Relaxed point defects in KTaTi5Si10As2 (Imm2)

Each is one defect in a periodic cell, named by the atoms that it adds and removes. Nearby atoms may have rearranged, and its site needn't be the most stable one. Unless it was free, the lattice is the bulk crystal's, which may come from another functional.

One interstitial He atom (As10HeK5Si50Ta5Ti25), relaxed in r2SCAN with the lattice free:
96
Lattice="7.0094 3.5349 0 10.5136 -3.534 0 -15.7705 5.301 -24.8084" pbc="T T T"
Si -8.761 3.534 -24.785
Si -5.257 3.534 -24.785
Si -1.752 3.534 -24.785
Si -14.018 5.301 -24.794
Si -10.514 5.301 -24.794
Si -7.009 5.301 -24.794
Si -3.504 5.302 -24.794
Si 0 5.302 -24.794
Si -8.761 7.069 -24.785
Si -5.257 7.069 -24.785
Ti -5.257 1.767 -22.792
Ti -12.266 5.301 -22.792
Ti -8.761 5.301 -22.792
Ti -5.257 5.302 -22.792
Ti -1.752 5.302 -22.792
Si -10.514 3.534 -22.185
Si -7.009 3.534 -22.185
Si -3.504 3.534 -22.185
Si 0 3.535 -22.185
Si -7.009 7.069 -22.185
Si -3.505 1.767 -20.601
Si -10.513 5.301 -20.601
Si -7.009 5.301 -20.601
Si -3.504 5.302 -20.601
Si 0 5.302 -20.601
Ti -8.761 3.534 -20.007
Ti -5.257 3.534 -20.008
Ti -1.752 3.535 -20.008
Ti 1.752 3.535 -20.008
Ti -5.257 7.069 -20.008
Si -5.257 1.767 -18.012
Si -1.752 1.767 -18.012
Si 1.753 1.768 -18.012
Si -10.514 3.535 -18.007
Si -7.009 3.533 -18.007
Si -3.505 3.535 -18.009
Si 0 3.535 -18.009
Si 3.505 3.534 -18.009
Si -5.257 5.302 -18.012
Si -1.752 5.302 -18.012
Ta -3.505 1.767 -16.043
Ta 0 1.774 -16.04
Ta 3.505 1.766 -16.041
Ta -3.504 5.303 -16.041
Ta 0 5.295 -16.04
As 1.752 0 -14.876
As -5.253 3.541 -14.873
As -1.757 3.531 -14.885
As 1.757 3.538 -14.885
As 5.253 3.528 -14.873
He 0 3.535 -12.42
K -0.017 1.322 -12.299
K 7.043 1.585 -12.306
K -3.505 1.767 -12.304
K 3.471 1.95 -12.306
K 0.017 5.747 -12.299
As 1.752 0 -9.799
As 5.263 0.012 -9.807
As -1.75 3.529 -9.779
As 1.75 3.54 -9.779
As 5.251 3.523 -9.807
Ti -3.505 1.767 -8.77
Ti -0.001 1.774 -8.772
Ti 3.504 1.764 -8.771
Ti 7.01 1.771 -8.771
Ti 10.515 1.761 -8.772
Si 5.257 -1.767 -6.778
Si -0.001 0 -6.781
Si 3.505 0 -6.781
Si 7.009 0.001 -6.78
Si -1.753 1.767 -6.778
Si 1.752 1.767 -6.778
Si 5.257 1.768 -6.777
Si 8.762 1.768 -6.778
Si 0 3.535 -6.78
Si 3.505 3.534 -6.78
Ti 1.752 0 -4.755
Ti 5.257 0 -4.754
Ti 8.761 0.001 -4.755
Ti 12.266 0.001 -4.755
Ti 5.257 3.535 -4.754
Si 7.009 -1.767 -4.189
Si 0 1.767 -4.189
Si 3.505 1.768 -4.189
Si 7.009 1.768 -4.189
Si 10.514 1.768 -4.189
Si 0 0 -2.594
Si 3.505 0 -2.594
Si 7.009 0 -2.594
Si 10.514 0.001 -2.594
Si 14.018 0.001 -2.594
Ti 5.257 -1.767 -1.965
Ti 8.761 -1.767 -1.965
Ti 1.752 1.767 -1.965
Ti 5.257 1.768 -1.965
Ti 8.762 1.768 -1.965
